Relaxed structures: PdNO2F6

In PdNO2F6 at 1.5 GPa, every F atom was replaced by Cl or Br. Each began in the structure of PdNO2F6, and the atoms and the lattice relaxed at 1.5 GPa within its symmetry.

PdNO2Cl6 (Cmmm), at 1.5 GPa, spin-polarized, relaxed in r2SCAN+D3(BJ):
{"group": "Cmmm", "cell": {"a": 7.488, "b": 8.457, "c": 6.396}, "sites": [["Cl", "4g", 0.1935, 0.5, 0], ["Cl", "8n", 0, 0.1878, 0.2614], ["N", "2c", 0, 0.5, 0.5], ["O", "4h", 0.1497, 0.5, 0.5], ["Pd", "2a", 0, 0, 0]]}

PdNO2Cl6 (Cmmm), at 1.5 GPa, spin-polarized, relaxed in rVV10:
{"group": "Cmmm", "cell": {"a": 7.5, "b": 8.49, "c": 6.429}, "sites": [["Cl", "4g", 0.1892, 0.5, 0], ["Cl", "8n", 0, 0.19, 0.2649], ["N", "2c", 0, 0.5, 0.5], ["O", "4h", 0.152, 0.5, 0.5], ["Pd", "2a", 0, 0, 0]]}

PdNO2Cl6 (Cmmm), at 1.5 GPa, spin-polarized, relaxed in HSE06+D3(BJ):
{"group": "Cmmm", "cell": {"a": 7.474, "b": 8.478, "c": 6.354}, "sites": [["Cl", "4g", 0.1941, 0.5, 0], ["Cl", "8n", 0, 0.1828, 0.2641], ["N", "2c", 0, 0.5, 0.5], ["O", "4h", 0.1483, 0.5, 0.5], ["Pd", "2a", 0, 0, 0]]}

PdNO2Br6 (Cmmm), at 1.5 GPa, relaxed in r2SCAN+D3(BJ):
{"group": "Cmmm", "cell": {"a": 7.864, "b": 8.884, "c": 6.806}, "sites": [["Br", "4g", 0.1879, 0.5, 0], ["Br", "8n", 0, 0.1866, 0.2671], ["N", "2c", 0, 0.5, 0.5], ["O", "4h", 0.1431, 0.5, 0.5], ["Pd", "2a", 0, 0, 0]]}

PdNO2Br6 (Cmmm), at 1.5 GPa, relaxed in rVV10:
{"group": "Cmmm", "cell": {"a": 7.906, "b": 8.889, "c": 6.864}, "sites": [["Br", "4g", 0.1839, 0.5, 0], ["Br", "8n", 0, 0.1893, 0.2711], ["N", "2c", 0, 0.5, 0.5], ["O", "4h", 0.1454, 0.5, 0.5], ["Pd", "2a", 0, 0, 0]]}

PdNO2Br6 (Cmmm), at 1.5 GPa, relaxed in HSE06+D3(BJ):
{"group": "Cmmm", "cell": {"a": 7.584, "b": 9.222, "c": 6.741}, "sites": [["Br", "4g", 0.1671, 0.5, 0], ["Br", "8n", 0, 0.1781, 0.2642], ["N", "2c", 0, 0.5, 0.5], ["O", "4h", 0.1465, 0.5, 0.5], ["Pd", "2a", 0, 0, 0]]}
